Relaxed structures from a DFT study of interstitial H near the interface of amorphous Al2O3 on amorphous InGaZnO4

They can include metastable forms and reference structures, such as a clean host or a free molecule. Learned potentials proposed many of the starting structures, and made any amorphous part.

A periodic cell (Al52Ga20HIn20O158Zn20, charge -1), relaxed in r2SCAN:
271
Lattice="11 0 0 0 11 0 0 0 25.6374" pbc="T T T"
O 7.594 9.498 0.236
O 0.295 9.93 0.271
Ga 8.327 3.828 0.394
In 2.644 3.939 0.454
Zn 6.936 0.262 0.634
Zn 3.596 0.536 0.636
O 5.744 7.245 0.704
Ga 5.729 5.343 1.076
In 3.603 7.529 1.056
O 1.414 7.731 1.142
In 9.422 9.104 1.067
O 5.885 3.253 1.17
O 8.976 5.397 1.195
In 10.976 6.162 1.185
O 3.872 5.402 1.285
O 3.136 2.201 1.627
O 3.368 9.828 1.587
O 9.131 2.706 1.654
Zn 0.034 2.916 1.65
O 0.447 0.993 1.761
Zn 1.496 9.643 1.855
O 0.957 4.498 2.198
O 5.848 0.297 2.343
O 8.838 10.612 2.495
Ga 5.824 2.13 2.559
O 9.675 7.593 2.572
O 6.401 5.566 2.887
Zn 8.479 5.868 3.041
Ga 10.408 0.321 3.106
O 4.298 7.709 3.087
Ga 2.866 2.031 3.42
Zn 8.87 2.889 3.541
O 0.447 9.754 3.525
In 4.309 9.891 3.468
O 1.064 6.733 3.742
O 7.174 2.094 3.832
O 4.616 2.689 3.885
Zn 5.002 4.693 3.979
Ga 1.356 4.883 3.983
Ga 10.766 8.019 4.002
O 2.946 0.37 4.15
In 7.405 10.924 4.127
O 9.379 4.547 4.315
Zn 2.888 7.133 4.274
In 6.036 7.322 4.286
O 1.661 3.008 4.368
O 6.057 9.385 4.445
O 10.129 1.471 4.516
O 3.222 5.197 4.574
O 7.939 6.885 5.002
O 2.983 8.843 5.142
Zn 1.653 10.22 5.053
Ga 5.722 2.413 5.5
O 6.177 4.223 5.549
O 8.774 10.064 5.503
Zn 0.12 2.963 5.659
O 10.661 8.132 5.807
O 6.59 0.881 5.942
O 0.861 4.903 5.906
In 8.274 4.978 5.996
O 5.077 6.828 6.129
In 2.799 4.03 6.376
In 9.78 0.545 6.513
O 4.146 2.318 6.589
In 8.666 8.236 6.609
Zn 0.283 6.522 6.745
O 0.837 10.743 6.738
In 3.884 8.284 6.946
O 9.716 2.632 7.043
Zn 2.736 0.927 7.112
O 1.489 2.518 7.176
O 4.144 10.391 7.317
Zn 5.643 5.386 7.376
O 9.399 6.294 7.404
O 1.743 7.665 7.615
In 6.35 10.816 7.674
O 7.42 4.425 7.823
O 7.03 8.801 7.805
Ga 0.802 9.274 7.889
O 3.991 4.501 8.032
O 8.428 0.406 8.161
In 8.077 2.546 8.533
Ga 4.4 2.707 8.561
O 10.11 9.036 8.632
O 6.064 1.873 8.655
In 0.235 3.039 8.8
O 3.315 1.161 9.118
Zn 8.534 5.507 9.051
O 4.187 8.315 9.054
Ga 3.864 10.208 9.224
O 5.917 6.107 9.263
O 1.943 9.75 9.341
O 10.935 1.096 9.515
Zn 2.24 7.583 9.581
O 9.434 3.8 9.66
In 6.299 8.139 9.669
O 5.687 10.383 9.809
O 1.672 3.898 10.008
In 9.347 10.924 10.022
Zn 1.631 0.503 10.109
O 8.309 7.063 10.236
Ga 9.978 7.9 10.153
Ga 4.682 5.276 10.328
O 4.515 3.412 10.385
O 0.474 6.91 10.38
Zn 6.094 1.25 10.564
O 8.046 1.503 10.59
O 3.193 6.392 10.753
Ga 2.854 3.003 11.194
O 9.751 9.362 11.322
In 1.167 5.311 11.613
O 2.156 1.39 11.688
In 9.181 2.827 11.742
O 3.375 9.342 11.812
O 5.889 8.472 11.945
O 5.43 5.913 12.005
Zn 7.524 6.273 11.984
Ga 4.218 7.495 11.958
O 5.186 1.212 12.232
O 10.957 3.637 12.27
O 8.113 4.523 12.38
Zn 4.979 10.314 12.401
O 2.809 4.229 12.539
O 10.094 1.021 12.748
Ga 0.916 1.241 13.03
Ga 9.786 8.95 13.139
O 8.295 7.752 13.21
Ga 2.273 9.085 13.307
Zn 4.33 4.896 13.419
O 0.527 8.262 13.422
O 3.247 7.319 13.482
O 0.507 5.613 13.63
Ga 5.902 2.03 13.68
O 7.758 2.162 13.727
Ga 6.682 8.428 13.763
O 1.539 10.732 13.883
O 5.86 3.841 14.004
Al 7.743 4.042 14.038
O 6.238 10.183 14.047
Al 0.055 3.974 14.075
O 0.983 2.482 14.329
O 9.483 9.922 14.647
Al 0.604 6.971 14.662
In 9.282 1.055 14.79
O 9.415 3.744 14.83
O 7.473 5.567 15.002
O 3.121 9.21 15.071
O 5.717 7.572 15.182
O 4.115 5.671 15.332
Al 3.636 7.482 15.307
O 5.284 1.434 15.356
Al 1.964 10.425 15.627
O 1.964 6.753 15.714
O 10.187 7.228 15.659
Al 6.16 10.918 15.662
O 3.059 3.386 15.828
Al 5.826 5.632 15.784
O 0.652 4.256 16.035
Al 1.395 2.504 16.076
Al 2.435 5.032 16.078
Al 8.607 6.483 16.069
O 7.792 0.32 16.207
Al 9.823 8.97 16.15
O 2.241 0.984 16.299
O 8.147 8.241 16.346
O 0.499 9.642 16.34
Al 4.571 2.729 16.419
O 10.531 1.863 16.463
Al 9.792 3.546 16.665
O 5.49 9.713 16.736
O 5.738 4.06 16.756
Al 6.465 8.181 16.889
O 8.908 5.109 17.177
O 8.058 2.776 17.258
O 6.653 6.345 17.317
O 3.942 7.628 17.274
Al 7.258 4.289 17.633
O 2.74 10.146 17.677
Al 7.857 1.119 17.798
O 2.495 5.19 17.85
Al 4.191 9.273 17.841
O 4.27 1.909 17.932
O 1.521 2.574 18.044
Al 1.006 9.571 18.05
Al 2.616 1.039 18.142
Al 2.724 6.85 18.34
O 10.3 3.497 18.495
O 1.369 7.935 18.546
O 10.174 9.072 18.451
O 6.414 0.471 18.585
Al 10.861 1.765 18.615
O 9.337 0.728 18.66
Al 1.14 4.284 18.662
O 6.628 8.448 18.661
O 0.867 0.19 18.803
O 0.102 5.734 18.874
Al 7.171 6.773 19.119
Al 9.433 5.041 19.199
Al 10.681 7.428 19.232
O 7.461 4.739 19.331
O 8.919 6.837 19.266
Al 5.09 1.503 19.493
O 4.495 9.291 19.623
Al 9.462 10.257 19.616
Al 6.341 9.948 19.754
O 3.256 0.895 19.895
O 3.416 6.71 19.96
O 5.908 6.379 20.311
O 0.428 1.919 20.42
O 5.835 2.866 20.438
O 1.851 4.238 20.372
O 7.996 9.852 20.393
H 7.836 1.274 20.533
Al 0.974 0.207 20.688
Al 4.808 7.752 20.739
O 5.488 0.271 20.822
Al 6.112 4.637 20.794
O 2.046 9.755 20.849
O 9.76 4.764 20.936
Al 3.749 10.478 20.925
O 0.085 7.503 20.967
Al 2.918 5.47 21.104
O 10.423 10.39 21.051
Al 1.258 2.982 21.495
O 6.136 8.739 21.511
Al 6.837 1.671 21.694
O 4.36 4.626 21.712
Al 0.029 5.821 21.785
Al 1.644 8.184 21.769
O 3.569 8.209 22.012
Al 7.582 9.579 22.087
O 1.768 6.285 22.17
O 7.172 4.939 22.297
Al 8.886 4.308 22.428
O 0.981 0.494 22.512
O 2.684 2.458 22.504
O 8.347 2.562 22.468
O 0.377 3.953 22.66
O 3.851 10.925 22.748
O 7.039 0.082 22.93
Al 4.203 3.294 22.865
Al 10.591 10.274 22.852
O 9.068 9.105 22.989
O 5.677 2.321 23.073
O 9.767 5.975 23.082
Al 2.461 0.844 23.289
O 0.749 8.882 23.276
Al 4.161 8.002 23.635
Al 5.399 10.921 23.646
Al 6.574 5.81 23.722
O 5.037 6.528 23.707
Al 9.286 7.504 23.774
Al 8.815 1.86 23.994
O 10.053 0.592 24.241
O 7.594 7.206 24.208
O 5.372 9.21 24.255
O 9.402 3.636 24.428
Al 0.168 3.961 24.376
O 4.129 3.459 24.641
O 2.837 8.116 24.772
O 2.167 0.512 24.955
Al 5.775 2.649 24.989
Al 1.054 8.428 25.015
O 6.736 4.66 25.115
O 5.234 0.832 25.203
O 7.538 1.973 25.232
O 1.058 5.191 25.233
O 10.284 7.68 25.241
Al 6.552 8.268 25.191
O 0.71 2.605 25.378
Al 0.486 0.76 25.525

A periodic cell (Al52Ga20HIn20O158Zn20, charge -1), relaxed in r2SCAN:
271
Lattice="11 0 0 0 11 0 0 0 25.6374" pbc="T T T"
O 7.564 9.471 0.228
O 0.26 9.897 0.238
Ga 8.305 3.738 0.303
In 2.565 3.943 0.496
Zn 6.907 0.234 0.665
Zn 3.515 0.537 0.657
O 5.712 7.19 0.692
Ga 5.686 5.297 1.084
O 8.964 5.317 1.097
In 3.572 7.513 1.071
O 1.381 7.707 1.125
In 9.399 9.072 1.053
O 5.816 3.215 1.187
In 10.943 6.13 1.161
O 3.829 5.386 1.311
O 3.049 2.189 1.64
O 9.078 2.657 1.616
Zn 10.987 2.867 1.629
O 3.334 9.808 1.587
O 0.385 0.942 1.729
Zn 1.455 9.634 1.832
O 0.918 4.454 2.183
O 5.821 0.269 2.354
O 9.637 7.525 2.539
O 8.799 10.564 2.492
Ga 5.81 2.099 2.581
O 6.388 5.539 2.876
Zn 8.443 5.792 2.957
Ga 10.37 0.283 3.101
O 4.29 7.692 3.088
Ga 2.839 2.01 3.44
Zn 8.862 2.859 3.519
O 0.407 9.709 3.502
In 4.273 9.869 3.479
O 1.054 6.704 3.704
O 7.169 2.066 3.829
O 4.594 2.66 3.893
Zn 4.99 4.672 3.988
Ga 1.331 4.859 3.972
Ga 10.733 7.963 3.972
O 2.897 0.34 4.149
In 7.385 10.901 4.146
O 9.344 4.54 4.266
Zn 2.874 7.106 4.278
In 6.027 7.308 4.297
O 1.631 2.992 4.373
O 10.109 1.448 4.502
O 6.025 9.373 4.458
O 3.202 5.171 4.558
O 7.918 6.883 5.021
Zn 1.601 10.17 5.048
O 2.958 8.818 5.137
Ga 5.701 2.401 5.519
O 6.17 4.205 5.542
O 8.762 10.059 5.518
Zn 0.114 2.944 5.675
O 10.645 8.107 5.771
O 6.575 0.872 5.948
O 0.843 4.903 5.896
In 8.275 4.975 5.98
O 5.042 6.808 6.124
In 2.783 4.034 6.379
In 9.767 0.54 6.53
O 4.123 2.312 6.588
In 8.665 8.225 6.615
Zn 0.286 6.529 6.75
O 0.827 10.736 6.739
In 3.876 8.286 6.947
O 9.698 2.632 7.029
Zn 2.722 0.921 7.114
O 1.476 2.525 7.191
O 4.133 10.388 7.315
Zn 5.641 5.387 7.385
O 9.404 6.287 7.399
O 1.732 7.678 7.625
In 6.354 10.813 7.686
O 7.422 4.436 7.813
O 7.022 8.794 7.801
Ga 0.804 9.292 7.926
O 3.984 4.501 8.019
O 8.429 0.408 8.186
In 8.078 2.557 8.537
O 6.061 1.887 8.646
Ga 4.392 2.714 8.565
O 10.111 9.04 8.648
In 0.239 3.055 8.823
Zn 8.534 5.523 9.049
O 3.317 1.166 9.113
O 4.189 8.318 9.053
Ga 3.866 10.211 9.226
O 5.922 6.109 9.267
O 1.948 9.763 9.362
O 10.947 1.097 9.496
Zn 2.247 7.583 9.592
O 9.436 3.816 9.66
In 6.304 8.143 9.673
O 5.69 10.391 9.802
O 1.674 3.919 10.03
Zn 1.643 0.526 10.118
In 9.357 10.953 10.067
O 8.317 7.083 10.236
Ga 9.986 7.921 10.183
O 4.519 3.428 10.384
Ga 4.701 5.289 10.357
O 0.482 6.925 10.4
Zn 6.098 1.262 10.553
O 8.049 1.536 10.592
O 3.209 6.408 10.768
Ga 2.867 3.033 11.214
O 9.769 9.381 11.354
In 1.172 5.332 11.643
O 2.169 1.418 11.691
In 9.172 2.86 11.766
O 3.392 9.356 11.811
O 5.916 8.483 11.94
O 5.449 5.929 12.019
Zn 7.544 6.325 11.999
Ga 4.241 7.514 11.966
O 5.196 1.232 12.217
O 10.953 3.667 12.298
O 8.146 4.586 12.399
Zn 4.986 10.334 12.404
O 2.833 4.261 12.555
O 10.115 1.022 12.724
Ga 0.931 1.259 13.034
O 8.32 7.793 13.231
Ga 9.817 8.984 13.19
Ga 2.302 9.103 13.319
O 0.557 8.282 13.447
Zn 4.355 4.925 13.453
O 3.288 7.348 13.501
Ga 5.931 2.058 13.653
O 7.791 2.207 13.657
O 0.528 5.641 13.662
Ga 6.701 8.453 13.781
O 1.568 10.754 13.882
O 5.886 3.858 14.005
Al 7.757 4.084 14.047
O 6.226 10.204 14.031
Al 0.068 4.001 14.109
O 0.988 2.497 14.335
Al 0.635 7 14.699
O 9.534 9.941 14.713
In 9.303 1.083 14.767
O 9.422 3.752 14.86
O 7.496 5.605 15.025
O 3.175 9.256 15.074
O 5.749 7.629 15.213
O 5.263 1.462 15.311
Al 3.693 7.528 15.321
O 4.168 5.71 15.359
Al 2 10.459 15.623
Al 6.156 10.963 15.632
O 2.015 6.795 15.728
O 10.233 7.241 15.718
O 3.09 3.423 15.804
Al 5.872 5.692 15.846
O 0.695 4.283 16.038
O 7.765 0.45 16.094
Al 1.422 2.528 16.079
Al 2.475 5.066 16.07
Al 8.646 6.494 16.097
O 2.283 1.015 16.299
Al 9.868 8.994 16.252
Al 4.605 2.768 16.388
O 8.192 8.241 16.376
O 0.573 9.652 16.358
O 10.565 1.862 16.47
Al 9.777 3.506 16.696
O 5.793 4.081 16.76
O 5.569 9.778 16.791
Al 6.532 8.239 16.949
O 8.9 5.095 17.203
O 8.118 2.71 17.308
O 4 7.688 17.29
O 6.651 6.413 17.359
Al 7.301 4.195 17.666
O 2.808 10.195 17.702
Al 7.979 0.953 17.809
O 2.548 5.229 17.844
O 4.299 1.986 17.919
Al 4.251 9.325 17.872
Al 2.659 1.076 18.138
O 1.571 2.611 18.051
Al 1.081 9.597 18.07
H 8.286 10.208 18.084
Al 2.792 6.885 18.335
O 10.277 9.072 18.439
O 10.376 3.555 18.492
Al 1.173 4.335 18.621
O 1.458 7.969 18.599
O 6.43 0.579 18.659
Al 10.934 1.832 18.681
O 0.926 0.23 18.8
O 6.652 8.464 18.754
O 9.39 1.002 18.922
O 0.136 5.783 18.858
Al 7.194 6.765 19.138
Al 9.477 5.073 19.185
Al 10.734 7.464 19.247
O 7.461 4.746 19.341
O 8.947 6.858 19.289
Al 5.115 1.554 19.466
Al 9.355 10.303 19.472
O 4.562 9.379 19.668
Al 6.406 10.026 19.75
O 3.37 0.931 19.882
O 3.507 6.733 19.947
O 1.886 4.272 20.342
O 5.973 6.392 20.39
O 0.505 1.921 20.456
O 5.974 2.833 20.471
O 7.971 10.196 20.552
Al 0.922 0.175 20.681
Al 6.159 4.636 20.807
Al 4.874 7.788 20.752
O 5.574 0.38 20.912
O 9.77 4.731 20.926
O 2.082 9.781 20.853
Al 3.767 10.518 20.935
O 0.118 7.48 20.984
O 10.408 10.307 20.968
Al 2.963 5.495 21.069
Al 1.32 3.021 21.472
O 6.178 8.77 21.552
O 4.372 4.582 21.674
Al 6.592 1.673 21.81
Al 0.055 5.796 21.799
Al 1.673 8.179 21.759
O 3.601 8.21 22.013
Al 7.574 9.624 22.149
O 8.256 2.347 22.246
O 1.819 6.28 22.16
O 7.194 4.853 22.323
Al 8.881 4.189 22.379
O 0.946 0.433 22.51
O 2.677 2.439 22.514
O 0.423 3.97 22.631
Al 10.569 10.203 22.782
O 3.85 10.927 22.763
Al 4.131 3.354 22.926
O 9.048 9.063 22.986
O 7.005 0.119 23.055
O 5.605 2.394 23.139
O 9.789 5.94 23.085
Al 2.421 0.819 23.281
O 0.747 8.842 23.258
Al 4.143 7.915 23.637
Al 6.58 5.752 23.727
O 5.031 6.448 23.672
Al 5.34 10.835 23.738
Al 9.273 7.455 23.762
Al 8.657 1.679 23.856
O 9.967 0.508 24.172
O 9.3 3.534 24.205
O 7.583 7.153 24.218
Al 0.085 3.917 24.325
O 5.34 9.135 24.282
O 4.049 3.473 24.693
O 2.818 8.053 24.765
O 2.113 0.512 24.949
Al 5.702 2.645 25.032
Al 1.031 8.392 24.998
O 6.686 4.597 25.115
O 5.177 0.81 25.236
O 7.488 1.951 25.194
O 0.984 5.128 25.216
O 10.259 7.65 25.231
Al 6.544 8.212 25.206
O 0.563 2.556 25.337
Al 0.402 0.722 25.476

A periodic cell (Al52Ga20HIn20O158Zn20, charge -1), relaxed in r2SCAN:
271
Lattice="11 0 0 0 11 0 0 0 25.6374" pbc="T T T"
O 7.566 9.465 0.225
O 0.269 9.902 0.239
Ga 8.298 3.748 0.315
In 2.563 3.945 0.491
Zn 6.922 0.232 0.673
Zn 3.524 0.534 0.677
O 5.714 7.189 0.693
In 9.404 9.072 1.05
Ga 5.686 5.298 1.084
O 8.963 5.325 1.105
In 3.574 7.509 1.08
O 1.38 7.706 1.13
O 5.821 3.213 1.186
In 10.942 6.131 1.16
O 3.83 5.384 1.31
O 3.056 2.195 1.643
O 9.081 2.664 1.616
Zn 10.988 2.879 1.635
O 3.338 9.8 1.591
O 0.393 0.954 1.733
Zn 1.46 9.628 1.838
O 0.925 4.463 2.18
O 5.822 0.269 2.357
O 9.643 7.532 2.54
O 8.8 10.573 2.476
Ga 5.812 2.1 2.584
O 6.392 5.538 2.875
Zn 8.447 5.801 2.967
Ga 10.371 0.287 3.093
O 4.295 7.689 3.093
Ga 2.842 2.018 3.442
Zn 8.865 2.866 3.521
O 0.407 9.716 3.5
In 4.278 9.869 3.484
O 1.062 6.711 3.708
O 7.176 2.067 3.824
O 4.598 2.664 3.895
Zn 4.998 4.674 3.993
Ga 1.34 4.867 3.971
Ga 10.738 7.969 3.973
O 2.902 0.346 4.141
In 7.385 10.903 4.14
O 9.355 4.545 4.268
Zn 2.881 7.109 4.287
In 6.034 7.307 4.298
O 1.63 3 4.37
O 10.113 1.455 4.489
O 6.032 9.37 4.456
O 3.21 5.176 4.561
O 7.927 6.883 5.019
Zn 1.607 10.182 5.042
O 2.966 8.829 5.132
Ga 5.703 2.405 5.522
O 6.182 4.206 5.542
O 8.768 10.062 5.505
Zn 0.116 2.963 5.676
O 10.652 8.118 5.771
O 6.568 0.868 5.937
O 0.853 4.915 5.896
In 8.286 4.973 5.984
O 5.051 6.817 6.128
In 2.788 4.044 6.387
In 9.77 0.554 6.505
O 4.125 2.319 6.59
In 8.67 8.232 6.613
Zn 0.296 6.54 6.749
O 0.83 10.75 6.73
In 3.887 8.3 6.944
O 9.69 2.644 7.008
Zn 2.72 0.935 7.119
O 1.474 2.534 7.187
O 4.136 10.403 7.307
Zn 5.65 5.403 7.397
O 9.415 6.295 7.396
O 1.747 7.691 7.612
In 6.358 10.823 7.683
O 7.426 4.451 7.818
O 7.033 8.805 7.809
Ga 0.812 9.301 7.909
O 3.998 4.51 8.016
O 8.433 0.421 8.16
In 8.089 2.569 8.534
O 6.076 1.893 8.639
Ga 4.407 2.725 8.563
O 10.115 9.048 8.624
In 0.26 3.061 8.837
Zn 8.553 5.526 9.05
O 4.197 8.339 9.05
O 3.323 1.178 9.119
Ga 3.875 10.234 9.217
O 5.924 6.122 9.278
O 1.955 9.774 9.35
O 10.955 1.104 9.505
O 9.452 3.816 9.647
Zn 2.272 7.615 9.584
In 6.309 8.154 9.683
O 5.697 10.411 9.797
O 1.739 3.909 9.998
In 9.357 10.944 10.016
Zn 1.644 0.519 10.134
O 8.336 7.083 10.233
Ga 10.002 7.921 10.159
O 4.554 3.424 10.381
Ga 4.72 5.288 10.38
O 0.507 6.941 10.37
Zn 6.113 1.278 10.559
O 8.07 1.528 10.592
O 3.222 6.422 10.764
Ga 2.898 3.007 11.21
O 9.803 9.396 11.319
In 1.254 5.355 11.592
O 2.181 1.403 11.705
In 9.205 2.84 11.777
O 3.383 9.364 11.834
O 5.905 8.508 11.927
O 5.465 5.948 12.029
Zn 7.565 6.3 12.002
Ga 4.245 7.525 11.98
O 5.22 1.245 12.233
O 0.006 3.689 12.199
O 8.133 4.542 12.375
Zn 4.981 10.349 12.413
O 2.888 4.262 12.523
O 10.123 1.086 12.805
Ga 0.946 1.259 13.063
Ga 9.812 8.987 13.139
O 8.315 7.803 13.184
Ga 2.289 9.093 13.336
Zn 4.377 4.928 13.468
O 3.283 7.338 13.506
O 0.54 8.276 13.456
O 0.632 5.636 13.626
Ga 5.952 2.062 13.679
O 7.808 2.202 13.74
Ga 6.7 8.454 13.762
O 1.548 10.745 13.905
O 5.906 3.864 14.007
Al 0.132 4.001 13.982
O 6.245 10.212 14.034
Al 7.8 4.086 14.058
O 1.103 2.561 14.298
O 9.501 9.963 14.64
O 9.528 3.836 14.747
Al 0.628 6.973 14.694
In 9.265 1.102 14.881
O 7.513 5.611 15.003
O 3.134 9.231 15.094
O 5.736 7.635 15.175
O 5.322 1.459 15.35
Al 3.692 7.513 15.329
O 4.179 5.703 15.38
Al 1.976 10.444 15.645
O 2.003 6.778 15.739
O 10.196 7.221 15.68
Al 6.157 10.922 15.654
O 3.116 3.42 15.841
Al 5.9 5.651 15.848
Al 1.465 2.519 16.063
O 0.712 4.277 16.098
Al 2.49 5.061 16.098
Al 9.836 8.982 16.114
Al 8.593 6.489 16.152
O 7.77 0.278 16.252
O 2.323 1 16.293
O 10.672 1.861 16.435
Al 4.63 2.76 16.413
O 8.184 8.287 16.357
O 0.504 9.661 16.359
Al 9.907 3.599 16.577
O 8.298 2.712 16.822
O 5.821 4.069 16.753
O 5.485 9.738 16.753
Al 6.511 8.254 16.916
O 8.913 5.083 17.213
O 6.67 6.467 17.295
O 3.952 7.671 17.307
Al 7.316 3.898 17.698
O 2.741 10.17 17.723
Al 7.782 1.231 17.784
O 4.327 1.926 17.921
O 2.534 5.214 17.871
Al 4.203 9.311 17.874
Al 2.675 1.067 18.141
O 1.573 2.575 18.062
Al 0.997 9.59 18.07
Al 2.723 6.883 18.336
H 6.825 2.512 18.499
O 10.33 3.502 18.465
O 10.161 9.111 18.502
O 6.429 0.343 18.64
Al 10.879 1.781 18.577
Al 1.153 4.297 18.623
O 1.358 7.955 18.564
O 9.269 0.853 18.724
O 6.698 8.469 18.717
O 0.841 0.198 18.82
O 0.119 5.75 18.883
Al 9.444 5.05 19.143
Al 7.173 6.726 19.074
Al 10.669 7.445 19.243
O 7.454 4.726 19.3
O 8.923 6.837 19.265
Al 5.2 1.506 19.44
Al 9.451 10.331 19.613
O 4.532 9.325 19.669
Al 6.378 9.917 19.799
O 3.354 0.899 19.881
O 3.434 6.739 19.955
O 1.86 4.241 20.346
O 5.936 6.368 20.328
O 0.434 1.913 20.425
O 7.992 10.138 20.515
O 5.924 2.804 20.559
Al 0.956 0.201 20.697
Al 4.833 7.747 20.741
Al 6.152 4.617 20.785
O 5.579 0.347 20.906
O 9.739 4.724 20.903
O 2.068 9.769 20.861
Al 3.763 10.501 20.935
O 0.081 7.495 20.979
Al 2.926 5.473 21.064
O 10.427 10.368 21.055
Al 1.276 2.99 21.463
O 6.189 8.752 21.491
O 4.354 4.601 21.676
Al 6.572 1.651 21.85
Al 0.021 5.793 21.763
Al 1.653 8.17 21.758
O 3.594 8.195 22.022
O 1.778 6.27 22.148
Al 7.582 9.606 22.14
O 8.252 2.333 22.262
O 7.185 4.849 22.308
Al 8.877 4.186 22.368
O 0.974 0.471 22.525
O 2.671 2.456 22.507
O 0.373 3.941 22.619
Al 10.594 10.236 22.846
O 3.854 10.924 22.766
Al 4.133 3.36 22.918
O 6.986 0.089 23.037
O 9.055 9.072 22.995
O 9.776 5.936 23.071
O 5.595 2.38 23.172
Al 2.449 0.846 23.297
O 0.755 8.855 23.269
Al 4.138 7.898 23.643
Al 6.584 5.744 23.72
O 5.034 6.438 23.674
Al 5.336 10.82 23.749
Al 9.276 7.455 23.756
Al 8.685 1.712 23.881
O 9.985 0.523 24.191
O 9.295 3.538 24.221
O 7.584 7.152 24.206
Al 0.084 3.923 24.321
O 5.345 9.117 24.269
O 4.043 3.47 24.693
O 2.819 8.042 24.773
O 2.13 0.523 24.961
Al 5.694 2.631 25.04
Al 1.036 8.388 25.005
O 6.691 4.601 25.118
O 5.181 0.793 25.248
O 7.49 1.94 25.2
O 0.981 5.137 25.207
O 10.262 7.651 25.226
Al 6.548 8.204 25.203
O 0.572 2.568 25.341
Al 0.424 0.734 25.495
